Relaxed crystal structures

LuInF6 (Fm-3m), relaxed in r2SCAN:
{"group": "Fm-3m", "cell": {"a": 8.401}, "sites": [["Lu", "4a", 0, 0, 0], ["In", "4b", 0.5, 0.5, 0.5], ["F", "24e", 0.2533, 0, 0]]}

TiVF6 (Fm-3m), relaxed in r2SCAN:
{"group": "Fm-3m", "cell": {"a": 7.785}, "sites": [["Ti", "4a", 0, 0, 0], ["V", "4b", 0.5, 0.5, 0.5], ["F", "24e", 0.2432, 0, 0]]}

ZrNbF6 (Fm-3m), relaxed in r2SCAN:
{"group": "Fm-3m", "cell": {"a": 8.414}, "sites": [["Zr", "4a", 0, 0, 0], ["Nb", "4b", 0.5, 0.5, 0.5], ["F", "24e", 0.2407, 0, 0]]}

NiPtF6 (Fm-3m), relaxed in r2SCAN:
{"group": "Fm-3m", "cell": {"a": 7.819}, "sites": [["Pt", "4a", 0, 0, 0], ["Ni", "4b", 0.5, 0.5, 0.5], ["F", "24e", 0.2482, 0, 0]]}

AgScF6 (Fm-3m), relaxed in r2SCAN:
{"group": "Fm-3m", "cell": {"a": 8.126}, "sites": [["Sc", "4a", 0, 0, 0], ["Ag", "4b", 0.5, 0.5, 0.5], ["F", "24e", 0.2472, 0, 0]]}

BiMgF6 (Fm-3m), relaxed in r2SCAN:
{"group": "Fm-3m", "cell": {"a": 8.212}, "sites": [["Mg", "4a", 0, 0, 0], ["Bi", "4b", 0.5, 0.5, 0.5], ["F", "24e", 0.2413, 0, 0]]}

PdTiF6 (Fm-3m), relaxed in r2SCAN:
{"group": "Fm-3m", "cell": {"a": 8.046}, "sites": [["Ti", "4a", 0, 0, 0], ["Pd", "4b", 0.5, 0.5, 0.5], ["F", "24e", 0.2323, 0, 0]]}

CuGaF6 (Fm-3m), relaxed in r2SCAN:
{"group": "Fm-3m", "cell": {"a": 7.502}, "sites": [["Ga", "4a", 0, 0, 0], ["Cu", "4b", 0.5, 0.5, 0.5], ["F", "24e", 0.2502, 0, 0]]}

TlCuF6 (Fm-3m), relaxed in r2SCAN:
{"group": "Fm-3m", "cell": {"a": 8.038}, "sites": [["Tl", "4a", 0, 0, 0], ["Cu", "4b", 0.5, 0.5, 0.5], ["F", "24e", 0.2665, 0, 0]]}

PbNiF6 (Fm-3m), relaxed in r2SCAN:
{"group": "Fm-3m", "cell": {"a": 8.087}, "sites": [["Pb", "4a", 0, 0, 0], ["Ni", "4b", 0.5, 0.5, 0.5], ["F", "24e", 0.2564, 0, 0]]}

ZnCoF6 (Fm-3m), relaxed in r2SCAN:
{"group": "Fm-3m", "cell": {"a": 7.686}, "sites": [["Zn", "4a", 0, 0, 0], ["Co", "4b", 0.5, 0.5, 0.5], ["F", "24e", 0.2597, 0, 0]]}

HgCoF6 (Fm-3m), relaxed in r2SCAN:
{"group": "Fm-3m", "cell": {"a": 8.224}, "sites": [["Hg", "4a", 0, 0, 0], ["Co", "4b", 0.5, 0.5, 0.5], ["F", "24e", 0.2754, 0, 0]]}

HgCoF6 (Fm-3m), relaxed in HSE06:
{"group": "Fm-3m", "cell": {"a": 8.237}, "sites": [["Hg", "4a", 0, 0, 0], ["Co", "4b", 0.5, 0.5, 0.5], ["F", "24e", 0.2769, 0, 0]]}

PdGeF6 (Fm-3m), relaxed in HSE06:
{"group": "Fm-3m", "cell": {"a": 7.935}, "sites": [["Ge", "4a", 0, 0, 0], ["Pd", "4b", 0.5, 0.5, 0.5], ["F", "24e", 0.2264, 0, 0]]}

PtGeF6 (Fm-3m), relaxed in r2SCAN:
{"group": "Fm-3m", "cell": {"a": 8.006}, "sites": [["Ge", "4a", 0, 0, 0], ["Pt", "4b", 0.5, 0.5, 0.5], ["F", "24e", 0.2249, 0, 0]]}
